Relaxed structures from a DFT study of the aqueous cleavage of the Si-N bond of Si(OH)3-NHSiF3 (a cluster model of silicon nitride) by F⁻; 3 further explicit waters

They can include metastable forms and fragments. Learned potentials proposed many of the starting structures.

The reactants' complex (4 F, 10 H, 1 N, 6 O and 2 Si atoms, charge -1, singlet), relaxed in B3LYP-D4 in a continuum of water:
23
pbc="F F F"
O 0.764 -1.069 -0.487
Si 0.122 -0.572 0.924
O 1.216 0.224 1.838
O -1.251 0.292 0.707
N -0.411 -1.941 1.846
Si -1.983 -2.372 2.195
F -2.02 -3.763 2.97
F -2.919 -2.548 0.916
F -2.784 -1.346 3.118
F 2.218 0.583 -1.749
O -1.942 1.04 -1.756
O 2.953 1.735 0.441
O 0.36 2.08 -2.731
H 1.352 -0.436 -1.009
H 1.866 0.823 1.376
H -1.52 0.548 -0.22
H 0.314 -2.549 2.234
H -1.113 1.403 -2.17
H -2.184 0.276 -2.3
H 2.691 2.667 0.405
H 2.724 1.359 -0.458
H 0.438 2.064 -3.696
H 1.107 1.504 -2.393

The products' complex (4 F, 10 H, 1 N, 6 O and 2 Si atoms, charge -1, singlet), relaxed in B3LYP-D4 in a continuum of water:
23
pbc="F F F"
O -1.706 1.5 -0.682
Si -2.133 0.156 0.167
O -2.679 -0.958 -0.913
O -1.05 -0.35 1.199
N 1.185 -1.472 -0.01
Si 2.183 -0.366 -0.753
F 2.964 0.68 0.168
F 1.356 0.54 -1.768
F 3.329 -1.096 -1.585
F -3.527 0.564 0.923
O 0.304 3.017 0.38
O 0.583 1.263 2.427
O -0.685 -2.52 -1.969
H -0.975 2.06 -0.317
H -1.996 -1.543 -1.324
H 0.35 -1.101 0.509
H 1.611 -2.263 0.477
H 1.108 2.997 -0.16
H 0.503 2.446 1.168
H -0.082 0.63 1.997
H 0.158 1.571 3.241
H 0.036 -2.287 -1.338
H -0.836 -3.469 -1.837

An intermediate (4 F, 10 H, 1 N, 6 O and 2 Si atoms, charge -1, singlet), relaxed in B3LYP-D4 in a continuum of water:
23
pbc="F F F"
O -1.225 -0.724 2.807
Si -0.55 -0.034 1.434
O -0.917 1.592 1.13
O -1.814 -0.612 0.403
N 0.669 -0.837 0.458
Si 2.309 -0.65 0.667
F 2.907 0.829 0.556
F 3.066 -1.442 -0.507
F 2.963 -1.258 1.993
F 0.846 0.515 2.427
O -1.654 -1.485 -2.134
O 0.125 2.344 -1.335
O 0.557 0.07 -2.925
H -0.716 -0.554 3.612
H -0.399 2.2 1.678
H -2.707 -0.353 0.669
H 0.365 -1.356 -0.364
H -0.188 -0.522 -2.679
H -1.748 -1.187 -1.19
H -0.502 2.944 -1.767
H -0.308 2.093 -0.485
H 0.419 0.866 -2.365
H -1.498 -2.439 -2.083
